Relaxed surfaces of Hf2Rh3Cd (P4/mmm)

Miller indices refer to the conventional cell with roughly a = 3.3 Å, c = 9.5 Å. A slab's termination, or an adsorbate's site, needn't be the most stable one. Unless it was free, the lattice is the bulk crystal's, which may come from another functional.

A (110) slab (4 Cd, 8 Hf and 12 Rh atoms), relaxed in r2SCAN:
24
Lattice="4.6548 0 0 0 9.3758 0 0 0 21.9821" pbc="T T F"
Cd 0 4.688 7.301
Hf 0 1.632 7.506
Hf 0 7.743 7.506
Rh 2.327 0 7.724
Rh 2.327 3.055 7.701
Rh 2.327 6.32 7.701
Rh 0 0 9.79
Hf 2.327 1.63 9.827
Rh 0 2.998 9.767
Rh 0 6.377 9.767
Hf 2.327 7.746 9.827
Cd 2.327 4.688 9.917
Cd 0 4.688 12.065
Rh 2.327 0 12.192
Hf 0 1.63 12.155
Rh 2.327 2.998 12.215
Rh 2.327 6.377 12.215
Hf 0 7.746 12.155
Rh 0 0 14.258
Rh 0 3.055 14.281
Rh 0 6.32 14.281
Hf 2.327 1.632 14.476
Hf 2.327 7.743 14.476
Cd 2.327 4.688 14.682

A (110) slab with H2O added as an adsorbate (8 Cd, 2 H, 16 Hf, 1 O and 24 Rh atoms), relaxed in r2SCAN with the first 24 atoms held:
51
Lattice="9.3095 0 0 0 9.3758 0 0 0 21.9821" pbc="T T F"
Cd 0 4.688 6.051
Cd 4.655 4.688 6.051
Hf 0 1.632 6.256
Hf 4.655 1.632 6.256
Hf 0 7.743 6.256
Hf 4.655 7.743 6.256
Rh 2.327 0 6.474
Rh 6.982 0 6.474
Rh 2.327 3.055 6.451
Rh 6.982 3.055 6.451
Rh 2.327 6.32 6.451
Rh 6.982 6.32 6.451
Rh 0 0 8.54
Rh 4.655 0 8.54
Rh 0 2.998 8.517
Rh 4.655 2.998 8.517
Rh 0 6.377 8.517
Rh 4.655 6.377 8.517
Hf 2.327 1.63 8.577
Hf 6.982 1.63 8.577
Hf 2.327 7.746 8.577
Hf 6.982 7.746 8.577
Cd 2.327 4.688 8.667
Cd 6.982 4.688 8.667
Cd 4.657 4.688 10.812
Cd 9.307 4.688 10.811
Rh 6.982 0 10.937
Hf 0.016 1.628 10.911
Hf 4.64 1.628 10.909
Hf 4.656 7.75 10.899
Hf 9.308 7.75 10.899
Rh 2.327 9.374 10.933
Rh 2.327 3.004 10.954
Rh 6.981 2.999 10.956
Rh 2.327 6.371 10.952
Rh 6.982 6.372 10.96
Rh 4.654 3.058 13.031
Rh 9.306 3.06 13.03
Rh 4.66 6.323 13.027
Rh 9.302 6.321 13.027
Rh 0.006 9.375 13.009
Rh 4.649 9.374 13.008
Hf 6.982 1.632 13.211
Hf 2.326 7.744 13.203
Hf 6.983 7.744 13.219
Hf 2.332 1.621 13.32
Cd 2.327 4.698 13.379
Cd 6.981 4.684 13.449
O 2.261 1.822 15.594
H 1.433 2.293 15.778
H 2.985 2.409 15.86

A (110) slab with NH3 added as an adsorbate (8 Cd, 3 H, 16 Hf, 1 N and 24 Rh atoms), relaxed in r2SCAN with the first 24 atoms held:
52
Lattice="9.3095 0 0 0 9.3758 0 0 0 21.9821" pbc="T T F"
Cd 0 4.688 6.051
Cd 4.655 4.688 6.051
Hf 0 1.632 6.256
Hf 4.655 1.632 6.256
Hf 0 7.743 6.256
Hf 4.655 7.743 6.256
Rh 2.327 0 6.474
Rh 6.982 0 6.474
Rh 2.327 3.055 6.451
Rh 6.982 3.055 6.451
Rh 2.327 6.32 6.451
Rh 6.982 6.32 6.451
Rh 0 0 8.54
Rh 4.655 0 8.54
Rh 0 2.998 8.517
Rh 4.655 2.998 8.517
Rh 0 6.377 8.517
Rh 4.655 6.377 8.517
Hf 2.327 1.63 8.577
Hf 6.982 1.63 8.577
Hf 2.327 7.746 8.577
Hf 6.982 7.746 8.577
Cd 2.327 4.688 8.667
Cd 6.982 4.688 8.667
Cd 4.66 4.687 10.813
Cd 9.305 4.687 10.813
Rh 2.328 0.002 10.931
Rh 6.982 0 10.937
Hf 4.657 1.626 10.899
Hf 9.307 1.626 10.899
Rh 2.328 3.007 10.945
Rh 2.328 6.367 10.947
Hf 0.02 7.746 10.912
Hf 4.635 7.746 10.912
Rh 6.982 3.004 10.958
Rh 6.982 6.379 10.955
Rh 0.005 0.006 13.013
Rh 4.65 0.005 13.014
Rh 4.662 3.051 13.029
Rh 9.303 3.051 13.029
Rh 0.001 6.319 13.029
Rh 4.655 6.319 13.029
Hf 2.328 1.631 13.19
Hf 6.982 1.632 13.221
Hf 6.983 7.75 13.208
Hf 2.328 7.752 13.348
Cd 2.328 4.68 13.375
Cd 6.983 4.694 13.442
N 2.331 7.707 15.682
H 2.226 6.761 16.034
H 3.208 8.083 16.032
H 1.564 8.266 16.044
